Relaxed point defects in Sr2Ga2O5 (Pbca)

Each is one defect in a periodic cell, named by the atoms that it adds and removes. Nearby atoms may have rearranged, and its site needn't be the most stable one. Unless it was free, the lattice is the bulk crystal's, which may come from another functional.

One interstitial F atom (FGa16O40Sr16, charge -1), loosely relaxed in r2SCAN:
73
Lattice="-9.6462 0 0 0 0 -9.9826 0 -10.7084 0" pbc="T T T"
Sr -9.558 -8.075 -9.959
O -2.304 -7.245 -9.869
Sr -4.88 -2.932 -9.936
O -2.506 -1.888 -9.874
Ga -2.591 -0.07 -9.659
Ga -2.123 -5.432 -9.64
O -7.983 -6.357 -8.851
O -1.045 -10.083 -8.811
O -3.554 -4.703 -8.733
O -3.975 -10.037 -8.614
F -6.007 -4.736 -8.609
O -0.759 -4.676 -8.585
O -6.776 -0.647 -8.644
O -4.977 -7.395 -7.675
Ga -5.193 -0.339 -7.665
Sr -7.257 -8.36 -7.556
Ga -9.266 -5.758 -7.633
O -9.562 -2.061 -7.626
Sr -2.46 -8.276 -7.457
Sr -7.213 -2.915 -7.531
Sr -2.372 -2.918 -7.469
Ga -4.536 -5.619 -7.4
O -4.728 -2.084 -7.384
O -0.168 -7.463 -7.265
Ga -0.379 -0.317 -7.335
O -8.783 -10.071 -6.345
O -3.013 -6.141 -6.276
O -1.94 -0.653 -6.32
O -5.837 -10.098 -6.167
O -8.52 -4.745 -6.24
O -5.515 -4.726 -6.071
Ga -7.044 -5.442 -5.295
Ga -7.376 -0.083 -5.316
O -7.183 -7.276 -5.159
Sr -4.752 -7.979 -5.079
Sr -0.037 -2.753 -5.071
O -7.28 -1.912 -5.134
Sr -4.831 -2.589 -4.965
Sr -9.601 -8.01 -4.924
O -2.46 -3.485 -4.9
O -2.355 -8.821 -4.841
Ga -2.248 -10.638 -4.653
Ga -2.609 -5.312 -4.694
O -1.042 -5.975 -3.843
O -3.761 -0.647 -3.787
O -7.705 -10.054 -3.665
O -3.939 -6.031 -3.557
O -6.851 -4.787 -3.586
O -0.846 -0.676 -3.641
Ga -9.261 -10.405 -2.66
O -4.916 -8.643 -2.663
Ga -5.233 -5.062 -2.665
O -9.572 -3.263 -2.703
Sr -7.242 -7.756 -2.552
Sr -2.416 -7.773 -2.457
Sr -7.23 -2.454 -2.544
Sr -2.404 -2.451 -2.466
O -0.089 -8.661 -2.382
Ga -0.32 -5.025 -2.383
O -4.745 -3.314 -2.419
Ga -4.457 -10.384 -2.338
O -8.762 -6.03 -1.438
O -5.654 -0.71 -1.368
O -2.924 -9.989 -1.305
O -1.818 -4.629 -1.287
O -5.847 -5.995 -1.163
O -8.606 -0.655 -1.193
Ga -7.055 -10.68 -0.356
Ga -7.385 -5.303 -0.275
O -7.439 -3.454 -0.279
O -7.136 -8.86 -0.193
Sr -4.767 -7.977 -0.064
Sr -0.073 -2.649 -0.07

One interstitial F atom (FGa16O40Sr16, charge +1), loosely relaxed in r2SCAN:
73
Lattice="-9.6462 0 0 0 0 -9.9826 0 -10.7084 0" pbc="T T T"
Sr -9.584 -2.352 -9.952
O -2.246 -7.358 -9.862
O -2.474 -1.997 -9.843
Ga -2.187 -5.517 -9.704
Ga -2.589 -0.172 -9.693
O -0.772 -4.616 -8.856
O -0.999 -10.268 -8.848
O -4.041 -10.083 -8.786
O -3.753 -4.891 -8.834
O -6.9 -0.634 -8.693
O -7.721 -5.989 -8.592
Ga -5.249 -0.415 -7.818
F -9.522 -7.67 -7.68
Ga -9.378 -5.625 -7.722
Sr -7.127 -8.37 -7.58
Sr -2.44 -8.608 -7.488
Sr -7.21 -3.02 -7.541
Sr -2.379 -2.964 -7.476
O -4.762 -2.156 -7.542
O -4.697 -7.476 -7.408
O -9.588 -2.134 -7.435
Ga -4.382 -5.697 -7.291
Ga -0.378 -0.369 -7.245
O -1.538 -6.373 -6.806
O -2.069 -0.487 -6.416
O -5.837 -10.224 -6.271
O -8.81 -10.007 -6.339
O -2.622 -5.468 -6.339
O -5.579 -4.707 -6.308
O -8.611 -4.886 -6.185
Ga -7.014 -5.513 -5.379
Ga -7.403 -0.129 -5.39
O -7.136 -7.341 -5.225
O -7.304 -1.958 -5.161
Sr -0.017 -7.737 -5.058
Sr -4.808 -2.395 -5.039
O -2.326 -8.738 -4.874
Sr -4.834 -8.386 -4.93
Sr -9.612 -2.952 -4.934
Ga -2.188 -10.573 -4.675
O -2.478 -3.297 -4.74
Ga -2.574 -5.092 -4.434
O -4.021 -6.03 -3.754
O -1.006 -5.846 -3.791
O -0.744 -0.673 -3.784
O -3.773 -0.472 -3.842
O -7.487 -10.111 -3.698
O -6.901 -4.845 -3.662
Ga -9.15 -10.351 -2.86
Ga -5.261 -5.021 -2.76
O -0.006 -8.597 -2.629
Sr -7.224 -7.682 -2.584
O -4.77 -3.27 -2.554
O -4.822 -8.584 -2.45
Sr -2.388 -7.727 -2.491
Sr -7.198 -2.393 -2.544
O -9.587 -3.24 -2.435
Sr -2.368 -2.282 -2.43
Ga -4.369 -10.353 -2.257
Ga -0.402 -4.998 -2.206
O -2.687 -10.191 -1.415
O -2.119 -4.843 -1.441
O -8.846 -6.079 -1.304
O -5.581 -0.7 -1.333
O -8.573 -0.464 -1.262
O -5.87 -5.875 -1.183
Ga -6.988 -10.591 -0.397
Ga -7.467 -5.278 -0.31
O -7.09 -8.761 -0.174
Sr -9.6 -8.408 -0.167
O -7.307 -3.449 -0.135
Sr -4.809 -2.984 -0.074
Sr -4.756 -7.775 -0.008

One interstitial F atom (FGa16O40Sr16, charge +3, atomic moments summing to 1.7 μB), loosely relaxed in r2SCAN:
73
Lattice="-9.6462 0 0 0 0 -9.9826 0 -10.7084 0" pbc="T T T"
Sr -4.763 -7.832 -9.96
Sr -4.786 -2.745 -9.949
Sr -9.586 -2.229 -9.93
O -2.444 -1.829 -9.915
O -2.335 -7.25 -9.814
Ga -2.548 -0.014 -9.682
Ga -2.23 -5.412 -9.647
O -7.511 -10.5 -8.955
O -0.973 -10.161 -8.817
O -3.781 -4.753 -8.785
O -3.965 -9.986 -8.691
O -0.787 -4.619 -8.723
O -7.551 -5.923 -8.566
O -7.017 -0.839 -8.57
Ga -9.249 -5.669 -7.757
Sr -2.41 -8.209 -7.457
O -4.853 -7.427 -7.488
O -0.033 -7.435 -7.537
Sr -7.206 -8.212 -7.443
Sr -7.192 -3.139 -7.44
Sr -2.352 -3.083 -7.421
O -4.728 -2.05 -7.407
O -0.017 -2.023 -7.376
Ga -4.381 -5.672 -7.259
Ga -4.427 -0.275 -7.225
Ga -0.507 -0.276 -7.204
O -2.397 -0.333 -6.494
O -2.726 -5.878 -6.358
O -8.823 -10.038 -6.28
O -5.603 -4.678 -6.271
O -5.777 -10.155 -6.2
O -8.61 -4.812 -6.183
Ga -7.365 -0.12 -5.354
Ga -7.035 -5.444 -5.35
O -7.194 -7.267 -5.188
Sr -0.067 -7.737 -5.084
O -7.284 -1.926 -5.078
Sr -4.858 -8.178 -4.897
Sr -9.617 -2.919 -4.91
Sr -4.852 -2.598 -4.913
O -2.403 -8.692 -4.785
O -2.47 -3.395 -4.836
Ga -2.309 -10.518 -4.68
Ga -2.567 -5.226 -4.642
O -0.857 -0.634 -3.853
O -0.964 -5.793 -3.79
O -3.778 -0.56 -3.817
O -3.989 -6.052 -3.666
O -7.599 -10.023 -3.648
O -6.828 -4.832 -3.611
Ga -9.383 -10.268 -2.881
Sr -7.425 -7.238 -2.693
Ga -5.16 -5.016 -2.66
O -0.058 -8.495 -2.574
Sr -7.216 -2.509 -2.46
Sr -2.393 -2.428 -2.465
O -5.373 -8.903 -2.406
Sr -2.339 -7.547 -2.427
O -4.752 -3.266 -2.433
O -9.604 -3.172 -2.398
Ga -4.263 -10.425 -2.259
Ga -0.427 -4.926 -2.182
Ga -6.861 -10.136 -1.83
O -2.128 -4.832 -1.411
O -5.595 -0.709 -1.401
O -8.497 -0.313 -1.402
O -2.773 -9.864 -1.342
O -8.851 -5.92 -1.203
O -5.867 -5.89 -1.153
F -7.203 -8.606 -0.516
Ga -7.388 -5.182 -0.252
Sr -0.016 -8.225 -0.035
O -7.279 -3.352 -0.04

One interstitial F atom (FGa16O40Sr16, atomic moments summing to 0.9 μB), loosely relaxed in r2SCAN:
73
Lattice="-9.6462 0 0 0 0 -9.9826 0 -10.7084 0" pbc="T T T"
O -2.244 -7.326 -9.854
Sr -9.626 -2.347 -9.948
O -2.515 -1.995 -9.847
Ga -2.208 -5.478 -9.721
Ga -2.59 -0.163 -9.712
O -0.98 -10.323 -8.905
O -3.821 -4.896 -8.935
O -0.815 -4.546 -8.867
O -4.011 -10.055 -8.772
O -7.96 -6.211 -8.675
O -6.824 -0.576 -8.673
Ga -5.184 -0.367 -7.755
F -9.511 -8.222 -7.676
Ga -9.418 -5.539 -7.695
Sr -7.135 -8.444 -7.582
Sr -2.411 -8.527 -7.507
O -4.743 -7.441 -7.461
Sr -7.209 -2.895 -7.494
O -9.586 -2.125 -7.452
O -4.734 -2.114 -7.484
Sr -2.377 -2.981 -7.449
Ga -4.407 -5.647 -7.321
Ga -0.362 -0.351 -7.27
O -1.119 -6.529 -6.853
O -2.842 -5.301 -6.382
O -5.696 -4.678 -6.417
O -2.04 -0.465 -6.418
O -8.561 -4.703 -6.252
O -5.797 -10.188 -6.212
O -8.765 -10.146 -6.246
Ga -7.059 -5.462 -5.403
O -7.181 -7.293 -5.251
Ga -7.327 -0.138 -5.301
Sr -9.64 -7.864 -5.068
O -7.234 -1.959 -5.061
Sr -4.816 -8.242 -4.969
Sr -4.783 -2.536 -5.004
O -2.355 -8.747 -4.858
Sr -9.621 -2.848 -4.934
Ga -2.207 -10.584 -4.672
O -2.409 -3.272 -4.667
Ga -2.563 -5.112 -4.568
O -1.009 -5.87 -3.847
O -3.775 -0.533 -3.846
O -4.004 -6.009 -3.741
O -6.847 -4.816 -3.683
O -0.768 -0.649 -3.729
O -7.497 -10.067 -3.646
Ga -9.159 -10.352 -2.797
Ga -5.241 -5.043 -2.723
O -0.019 -8.606 -2.57
Sr -7.24 -7.687 -2.599
O -4.83 -8.581 -2.504
Sr -2.374 -7.707 -2.49
O -4.778 -3.288 -2.479
Sr -7.194 -2.439 -2.507
O -9.579 -3.235 -2.445
Sr -2.388 -2.314 -2.412
Ga -4.378 -10.351 -2.301
Ga -0.423 -4.993 -2.277
O -2.115 -4.856 -1.475
O -2.723 -10.16 -1.421
O -8.854 -6.056 -1.378
O -5.571 -0.7 -1.347
O -8.526 -0.523 -1.254
O -5.926 -5.905 -1.176
Ga -6.963 -10.583 -0.403
Ga -7.522 -5.319 -0.286
O -7.068 -8.761 -0.209
Sr -9.561 -8.277 -0.11
Sr -4.743 -7.774 -0.024
O -7.342 -3.503 -0.033
Sr -4.848 -2.933 -0.021

One interstitial F atom (FGa16O40Sr16, charge +2, atomic moments summing to 0.9 μB), loosely relaxed in r2SCAN:
73
Lattice="-9.6462 0 0 0 0 -9.9826 0 -10.7084 0" pbc="T T T"
Sr -9.577 -2.4 -9.977
O -2.278 -7.375 -9.832
O -2.438 -1.993 -9.849
Ga -2.203 -5.546 -9.666
Ga -2.562 -0.169 -9.723
O -0.987 -10.233 -8.873
O -4.011 -10.096 -8.8
O -3.729 -4.851 -8.768
O -0.784 -4.734 -8.709
O -6.86 -0.616 -8.688
O -7.516 -6.018 -8.631
Ga -9.104 -5.577 -7.811
Ga -5.212 -0.395 -7.801
Sr -7.14 -8.423 -7.592
F -9.552 -7.49 -7.622
Sr -2.481 -8.646 -7.519
O -4.771 -7.499 -7.495
Sr -7.181 -2.918 -7.533
Sr -2.372 -2.935 -7.479
O -9.572 -2.131 -7.477
O -4.737 -2.137 -7.524
Ga -4.609 -5.707 -7.404
Ga -0.361 -0.365 -7.289
O -1.836 -6.284 -6.75
O -2.051 -0.488 -6.45
O -8.807 -9.991 -6.379
O -5.824 -10.202 -6.263
O -5.652 -4.678 -6.331
O -8.609 -4.873 -6.198
O -2.924 -5.745 -6.15
Ga -7.401 -0.093 -5.388
Ga -7.032 -5.49 -5.344
O -7.139 -7.314 -5.225
O -7.291 -1.918 -5.157
Sr -4.837 -8.333 -4.952
Sr -9.625 -7.796 -5.019
Sr -9.597 -2.914 -4.955
Sr -4.807 -2.425 -5.028
O -2.319 -8.733 -4.915
O -2.446 -3.359 -4.804
Ga -2.184 -10.573 -4.712
Ga -2.578 -5.082 -4.281
O -3.761 -0.492 -3.885
O -0.997 -5.87 -3.761
O -0.751 -0.663 -3.795
O -7.548 -10.042 -3.722
O -4.013 -6.042 -3.666
O -6.886 -4.802 -3.645
Ga -9.178 -10.353 -2.832
Ga -5.252 -5.004 -2.733
O -0.025 -8.598 -2.586
Sr -7.211 -7.711 -2.572
Sr -7.195 -2.384 -2.555
O -4.832 -8.622 -2.497
Sr -2.391 -7.773 -2.483
O -4.727 -3.263 -2.549
O -9.58 -3.243 -2.46
Sr -2.34 -2.249 -2.447
Ga -4.384 -10.389 -2.305
Ga -0.368 -5.002 -2.191
O -2.701 -10.219 -1.452
O -2.063 -4.822 -1.377
O -5.599 -0.709 -1.36
O -8.81 -6.062 -1.27
O -8.578 -0.505 -1.268
O -5.822 -5.897 -1.187
Ga -7.001 -10.611 -0.405
Ga -7.384 -5.268 -0.354
O -7.118 -8.783 -0.19
Sr -9.602 -8.35 -0.151
Sr -4.773 -7.872 -0.062
O -7.283 -3.448 -0.133
Sr -4.787 -2.928 -0.069

One interstitial Al atom (AlGa16O40Sr16, charge +3), loosely relaxed in r2SCAN:
73
Lattice="-9.6462 0 0 0 0 -9.9826 0 -10.7084 0" pbc="T T T"
Sr -4.911 -8.161 -9.892
Sr -0.018 -7.757 -9.934
O -2.493 -7.223 -9.822
O -2.369 -1.864 -9.782
Ga -2.387 -5.403 -9.586
Ga -2.385 -0.044 -9.609
Al -8.226 -0.031 -9.505
O -0.648 -10.012 -8.945
O -7.799 -6.087 -8.657
O -3.909 -4.702 -8.75
O -6.679 -10.551 -8.646
O -3.719 -10.069 -8.47
O -0.956 -4.665 -8.511
O -8.858 -1.374 -8.356
Ga -9.32 -5.656 -7.591
Ga -5.185 -0.186 -7.61
O -4.987 -7.462 -7.539
Sr -7.141 -2.97 -7.512
Sr -7.316 -8.279 -7.404
Sr -2.454 -8.178 -7.434
Sr -2.594 -2.985 -7.399
O -4.864 -1.985 -7.445
O -0.139 -7.401 -7.34
Ga -4.528 -5.706 -7.279
Ga -0.209 -0.217 -7.309
O -2.952 -6.023 -6.296
O -5.686 -4.666 -6.273
O -1.595 -0.934 -6.334
O -8.609 -4.65 -6.186
O -8.788 -9.987 -6.135
O -5.822 -10.147 -5.984
Ga -7.103 -5.418 -5.307
Ga -7.385 -0.08 -5.18
O -7.255 -7.248 -5.143
O -7.375 -1.906 -5.052
O -2.394 -8.915 -4.95
Sr -4.829 -8.148 -4.979
Sr -0.097 -7.925 -4.955
Sr -0.094 -2.773 -4.95
Sr -4.923 -2.542 -4.921
O -2.551 -3.478 -4.834
Ga -2.133 0 -4.76
Ga -2.674 -5.3 -4.635
O -3.658 -0.672 -3.888
O -1.117 -5.976 -3.775
O -4.018 -6.138 -3.585
O -6.852 -4.887 -3.553
O -0.843 -0.691 -3.598
O -7.71 -10.088 -3.427
Sr -7.442 -7.367 -2.652
Ga -5.203 -5.101 -2.616
O -9.635 -3.281 -2.618
Ga -9.456 -10.337 -2.547
Sr -7.267 -2.594 -2.488
Sr -2.415 -2.474 -2.471
Ga -4.222 -10.522 -2.367
O -5.289 -8.957 -2.433
O -0.19 -8.563 -2.406
Sr -2.482 -7.725 -2.365
O -4.757 -3.354 -2.418
Ga -0.462 -5.017 -2.331
Ga -6.787 -10.135 -1.767
O -5.593 -0.814 -1.576
O -2.818 -10.013 -1.288
O -8.82 -5.837 -1.295
O -1.97 -4.671 -1.246
O -8.578 -0.675 -1.176
O -5.862 -6.071 -1.124
O -7.619 -9.07 -0.47
Ga -7.321 -5.271 -0.248
O -7.223 -3.454 -0.058
Sr -0.102 -2.896 -0.101
Sr -4.822 -2.684 -0.014

One interstitial Al atom (AlGa16O40Sr16, charge +1), loosely relaxed in r2SCAN:
73
Lattice="-9.6462 0 0 0 0 -9.9826 0 -10.7084 0" pbc="T T T"
O -1.987 -6.995 -9.889
Al -0.917 -5.616 -9.926
Sr -4.953 -2.589 -9.917
O -2.497 -1.882 -9.871
Ga -2.649 -0.09 -9.58
O -3.941 -4.679 -8.893
O -1.131 -10.137 -8.692
O -6.663 -0.823 -8.73
O -0.513 -4.657 -8.56
O -3.997 -10.032 -8.542
O -7.45 -5.831 -8.429
O -4.819 -7.412 -7.622
O -9.496 -2.085 -7.607
Ga -5.188 -0.387 -7.618
Sr -7.182 -8.281 -7.529
Sr -2.362 -8.109 -7.523
O -9.605 -7.438 -7.468
Ga -9.067 -5.69 -7.483
Sr -7.189 -3.054 -7.499
Sr -2.357 -3.15 -7.519
Ga -4.476 -5.635 -7.36
O -4.675 -2.119 -7.357
Ga -0.405 -0.381 -7.261
O -2.783 -5.796 -6.473
O -8.805 -10.075 -6.335
O -5.884 -10.124 -6.198
O -5.617 -4.696 -6.228
O -1.884 -0.881 -6.224
O -8.579 -4.758 -5.966
Ga -7.392 -0.126 -5.34
O -7.148 -7.297 -5.161
Ga -6.994 -5.456 -5.205
Sr -4.785 -8.185 -5.084
Sr -0.073 -2.664 -5.071
O -7.255 -1.946 -5.131
O -2.317 -8.83 -4.972
Sr -9.574 -7.98 -5.021
Sr -4.768 -2.594 -4.965
O -2.431 -3.46 -4.754
Ga -2.227 -10.651 -4.69
Ga -2.61 -5.275 -4.708
O -4.036 -6.077 -3.813
O -1.077 -5.994 -3.765
O -3.747 -0.593 -3.78
O -7.646 -10.084 -3.677
O -0.861 -0.641 -3.589
O -6.797 -4.909 -3.464
Ga -9.219 -10.37 -2.734
O -4.923 -8.629 -2.652
O -9.5 -3.239 -2.655
Sr -7.234 -7.766 -2.599
Sr -2.445 -7.816 -2.56
Sr -7.15 -2.506 -2.588
O -0.055 -8.603 -2.485
Ga -5.122 -5.172 -2.535
Ga -0.312 -4.957 -2.458
O -4.725 -3.348 -2.371
Sr -2.394 -2.384 -2.438
Ga -4.445 -10.361 -2.339
O -5.685 -0.665 -1.426
O -2.973 -9.905 -1.198
O -6.106 -6.156 -1.154
O -1.699 -4.529 -1.096
O -8.671 -0.452 -1.115
O -9.095 -5.936 -0.986
Ga -3.457 -5.455 -0.595
Ga -7.027 -10.675 -0.331
Ga -7.388 -5.278 -0.198
O -7.325 -3.45 -0.194
O -7.139 -8.856 -0.08
Sr -9.584 -8.612 -0.056
Sr -4.808 -8.121 -0.067
Sr -9.629 -2.459 -0.016

One interstitial Al atom (AlGa16O40Sr16, charge +2, atomic moments summing to 0.7 μB), loosely relaxed in r2SCAN:
73
Lattice="-9.6462 0 0 0 0 -9.9826 0 -10.7084 0" pbc="T T T"
Al -0.909 -5.635 -9.959
O -2.106 -6.948 -9.925
Sr -4.96 -2.534 -9.905
O -2.484 -1.91 -9.863
Ga -2.633 -0.118 -9.575
O -4.014 -4.672 -8.882
O -1.115 -10.157 -8.697
O -6.669 -0.786 -8.727
O -0.544 -4.667 -8.597
O -3.978 -10.049 -8.538
O -7.438 -5.836 -8.45
O -4.825 -7.429 -7.633
O -9.497 -2.102 -7.597
Ga -5.189 -0.377 -7.61
Sr -7.183 -8.289 -7.539
Sr -2.374 -8.141 -7.488
O -9.626 -7.441 -7.533
Ga -9.072 -5.696 -7.531
Sr -2.364 -3.135 -7.515
Sr -7.188 -3.041 -7.48
O -4.687 -2.116 -7.361
Ga -4.511 -5.657 -7.329
Ga -0.393 -0.394 -7.256
O -2.826 -5.821 -6.442
O -8.801 -10.071 -6.343
O -5.875 -10.123 -6.183
O -5.626 -4.698 -6.194
O -1.886 -0.885 -6.23
O -8.602 -4.774 -6.002
Ga -7.395 -0.117 -5.334
O -7.147 -7.304 -5.161
Ga -7.033 -5.467 -5.227
Sr -4.791 -8.181 -5.072
Sr -0.072 -2.664 -5.065
O -7.257 -1.938 -5.118
O -2.315 -8.832 -4.975
Sr -9.559 -7.984 -5.034
Sr -4.763 -2.55 -4.983
O -2.443 -3.458 -4.753
Ga -2.217 -10.652 -4.697
Ga -2.61 -5.271 -4.689
O -1.062 -6.004 -3.791
O -3.739 -0.589 -3.781
O -7.641 -10.064 -3.676
O -3.987 -6.073 -3.695
O -0.852 -0.637 -3.596
O -6.88 -4.917 -3.468
Ga -9.217 -10.36 -2.741
O -4.902 -8.622 -2.636
Sr -2.406 -7.853 -2.585
Sr -7.217 -7.77 -2.57
Ga -5.205 -5.133 -2.631
O -9.522 -3.24 -2.63
Sr -7.179 -2.474 -2.583
O -0.038 -8.592 -2.481
Ga -0.3 -4.969 -2.495
Sr -2.381 -2.375 -2.434
Ga -4.434 -10.359 -2.342
O -4.698 -3.396 -2.305
O -5.685 -0.657 -1.436
O -2.956 -9.926 -1.192
O -5.936 -6.093 -1.125
O -1.775 -4.592 -1.148
O -8.663 -0.45 -1.124
O -9.078 -5.926 -1
Ga -3.433 -5.421 -0.483
Ga -7.028 -10.658 -0.342
Ga -7.331 -5.267 -0.202
O -7.308 -3.444 -0.204
O -7.131 -8.835 -0.106
Sr -9.575 -8.615 -0.055
Sr -4.775 -8.186 -0.053
Sr -9.613 -2.449 -0.009

One interstitial Cl atom (ClGa16O40Sr16, charge -1), loosely relaxed in r2SCAN:
73
Lattice="-9.6462 0 0 0 0 -9.9826 0 -10.7084 0" pbc="T T T"
Sr -4.811 -2.958 -9.969
O -2.263 -7.276 -9.927
O -2.497 -1.979 -9.785
Ga -2.13 -5.454 -9.659
Ga -2.567 -0.156 -9.719
O -0.988 -10.183 -8.915
O -3.986 -10.057 -8.775
O -7.716 -6.305 -8.846
O -0.607 -4.757 -8.799
O -3.667 -4.815 -8.74
O -6.801 -0.509 -8.623
Ga -9.179 -5.853 -7.744
Ga -5.147 -0.338 -7.7
Sr -7.154 -8.439 -7.569
O -4.725 -7.448 -7.57
Sr -7.323 -2.77 -7.635
O -0.008 -2.098 -7.564
Sr -2.387 -8.556 -7.538
O -9.57 -7.674 -7.548
O -4.731 -2.1 -7.457
Sr -2.373 -2.937 -7.43
Ga -4.591 -5.632 -7.305
Ga -0.357 -0.318 -7.331
O -6.161 -4.715 -7.012
Cl -1.871 -5.945 -6.518
O -2.041 -0.466 -6.482
O -8.756 -10.094 -6.321
O -5.774 -10.107 -6.188
O -8.7 -4.966 -6.164
Ga -6.995 -5.451 -5.501
O -4.306 -5.391 -5.472
Ga -7.317 -0.127 -5.352
O -7.107 -7.277 -5.164
O -7.27 -1.962 -5.214
Sr -9.626 -7.75 -5.067
Sr -4.887 -2.838 -5.058
Sr -4.715 -7.982 -4.991
Sr -9.618 -2.968 -5.011
O -2.326 -8.8 -4.878
Ga -2.248 -10.643 -4.724
O -2.411 -3.411 -4.728
Ga -2.725 -5.22 -4.403
O -6.633 -4.632 -3.869
O -3.798 -0.661 -3.908
O -0.796 -0.692 -3.775
O -1.095 -5.957 -3.701
O -7.516 -10.252 -3.618
O -3.782 -6.116 -3.094
Ga -9.193 -10.449 -2.772
Ga -5.204 -5.041 -2.693
O -4.846 -8.705 -2.571
Sr -7.204 -7.831 -2.598
O -9.48 -3.272 -2.605
Sr -7.158 -2.379 -2.584
O -9.599 -8.684 -2.53
Sr -2.311 -7.954 -2.45
Sr -2.388 -2.307 -2.481
Ga -4.435 -10.469 -2.375
O -4.724 -3.286 -2.434
Ga -0.399 -4.995 -2.291
O -2.755 -10.318 -1.485
O -8.783 -6.051 -1.468
O -5.602 -0.763 -1.328
O -5.919 -5.919 -1.213
O -1.869 -4.492 -1.231
O -8.576 -0.635 -1.218
Ga -7.01 -10.654 -0.391
Ga -7.465 -5.294 -0.363
O -7.078 -8.83 -0.258
Sr -4.772 -7.795 -0.076
O -7.321 -3.472 -0.146
Sr -0.075 -2.628 -0.095
Sr -9.49 -8.132 -0.031

One interstitial Cl atom (ClGa16O40Sr16, charge +1), loosely relaxed in r2SCAN:
73
Lattice="-9.6462 0 0 0 0 -9.9826 0 -10.7084 0" pbc="T T T"
Sr -9.601 -2.415 -9.955
O -2.327 -7.35 -9.873
O -2.475 -2.025 -9.821
Ga -2.181 -5.514 -9.702
Ga -2.607 -0.203 -9.729
O -1.035 -10.279 -8.863
O -0.679 -4.672 -8.89
O -4.082 -10.139 -8.825
O -3.742 -4.864 -8.81
O -7.443 -5.966 -8.651
O -6.912 -0.646 -8.669
Ga -9.089 -5.613 -7.86
Ga -5.276 -0.404 -7.773
Sr -2.57 -8.81 -7.462
Sr -7.212 -8.339 -7.549
O -4.789 -7.478 -7.455
O -0.008 -7.387 -7.543
Sr -2.391 -2.999 -7.452
Sr -7.223 -2.946 -7.527
O -4.761 -2.133 -7.488
Ga -4.586 -5.674 -7.359
O -9.616 -2.147 -7.446
Ga -0.39 -0.387 -7.271
Cl -1.68 -6.338 -6.77
O -8.823 -10.022 -6.379
O -2.082 -0.499 -6.419
O -5.847 -10.148 -6.255
O -8.598 -4.779 -6.257
O -5.714 -4.657 -6.345
O -3.075 -5.459 -6.153
Ga -7.41 -0.082 -5.378
Ga -7.091 -5.446 -5.344
O -7.175 -7.271 -5.162
O -7.294 -1.899 -5.142
Sr -9.623 -7.916 -4.98
Sr -4.838 -2.493 -5.002
O -2.382 -8.786 -4.854
Sr -4.858 -8.229 -4.925
Sr -9.607 -2.918 -4.927
Ga -2.245 -10.619 -4.664
O -2.434 -3.293 -4.684
Ga -2.623 -5.067 -4.311
O -3.821 -0.539 -3.852
O -1.019 -5.868 -3.79
O -0.782 -0.665 -3.761
O -7.628 -10.007 -3.726
O -6.891 -4.721 -3.661
O -4.035 -6.037 -3.622
Ga -9.225 -10.354 -2.78
Ga -5.275 -4.992 -2.724
O -4.871 -8.619 -2.47
O -0.07 -8.608 -2.499
Sr -2.421 -7.754 -2.462
Sr -7.259 -7.728 -2.518
O -4.759 -3.253 -2.503
Sr -7.213 -2.369 -2.535
O -9.585 -3.243 -2.442
Sr -2.37 -2.274 -2.412
Ga -4.427 -10.386 -2.294
Ga -0.394 -5.003 -2.214
O -2.737 -10.252 -1.452
O -2.106 -4.834 -1.438
O -8.821 -6.057 -1.296
O -5.641 -0.699 -1.342
O -5.861 -5.904 -1.211
O -8.589 -0.517 -1.248
Ga -7.03 -10.602 -0.371
Ga -7.406 -5.244 -0.376
O -7.293 -3.425 -0.156
O -7.151 -8.78 -0.142
Sr -0.018 -8.307 -0.038
Sr -4.809 -7.807 -0.008
Sr -4.82 -2.925 -0.037

One interstitial Cl atom (ClGa16O40Sr16, atomic moments summing to 0.9 μB), loosely relaxed in r2SCAN:
73
Lattice="-9.6462 0 0 0 0 -9.9826 0 -10.7084 0" pbc="T T T"
O -2.3 -7.32 -9.91
O -2.487 -1.994 -9.774
Ga -2.151 -5.495 -9.679
Ga -2.582 -0.172 -9.673
O -1.001 -10.237 -8.858
O -4.022 -10.053 -8.766
O -3.731 -4.883 -8.832
O -0.668 -4.755 -8.798
O -7.542 -6.118 -8.734
O -6.904 -0.506 -8.612
Ga -9.163 -5.828 -7.807
Ga -5.223 -0.358 -7.765
Sr -7.197 -8.435 -7.566
O -9.561 -7.629 -7.614
Sr -7.288 -2.858 -7.598
Sr -2.4 -8.607 -7.502
O -9.637 -2.138 -7.491
O -4.794 -2.113 -7.533
O -4.709 -7.452 -7.416
Ga -4.546 -5.644 -7.351
Sr -2.431 -2.995 -7.396
Ga -0.386 -0.372 -7.278
O -6.093 -4.807 -6.76
Cl -1.929 -6.031 -6.443
O -2.079 -0.501 -6.434
O -8.823 -10.067 -6.295
O -5.82 -10.185 -6.202
O -8.721 -4.951 -6.202
O -4.057 -4.578 -5.896
Ga -7.14 -5.516 -5.387
Ga -7.392 -0.12 -5.347
O -7.278 -1.945 -5.19
Sr -0.007 -7.787 -5.057
O -7.149 -7.334 -5.122
Sr -9.565 -2.951 -4.958
Sr -4.827 -2.457 -5.018
O -2.331 -8.796 -4.867
Sr -4.803 -8.274 -4.945
Ga -2.201 -10.626 -4.681
O -2.299 -3.3 -4.655
Ga -2.666 -5.088 -4.452
O -6.756 -4.66 -3.813
O -0.761 -0.69 -3.757
O -3.78 -0.53 -3.835
O -1.089 -5.898 -3.694
O -7.509 -10.202 -3.619
O -3.957 -6.112 -3.581
Ga -9.189 -10.405 -2.773
Ga -5.221 -5.012 -2.782
O -9.645 -8.647 -2.557
Sr -7.225 -7.785 -2.551
O -4.835 -8.647 -2.462
Sr -2.371 -7.816 -2.481
O -9.497 -3.254 -2.497
O -4.715 -3.271 -2.514
Sr -7.178 -2.368 -2.545
Sr -2.343 -2.275 -2.424
Ga -4.394 -10.408 -2.256
Ga -0.396 -4.987 -2.236
O -2.705 -10.269 -1.421
O -8.8 -6.053 -1.368
O -5.866 -5.89 -1.26
O -1.988 -4.61 -1.301
O -5.6 -0.733 -1.29
O -8.595 -0.575 -1.21
Ga -7.029 -10.627 -0.375
Ga -7.417 -5.27 -0.377
O -7.111 -8.797 -0.211
Sr -9.59 -8.269 -0.066
O -7.288 -3.445 -0.147
Sr -4.804 -7.77 -0.001
Sr -4.784 -2.977 -0.046
Sr -0.033 -2.557 -0.013
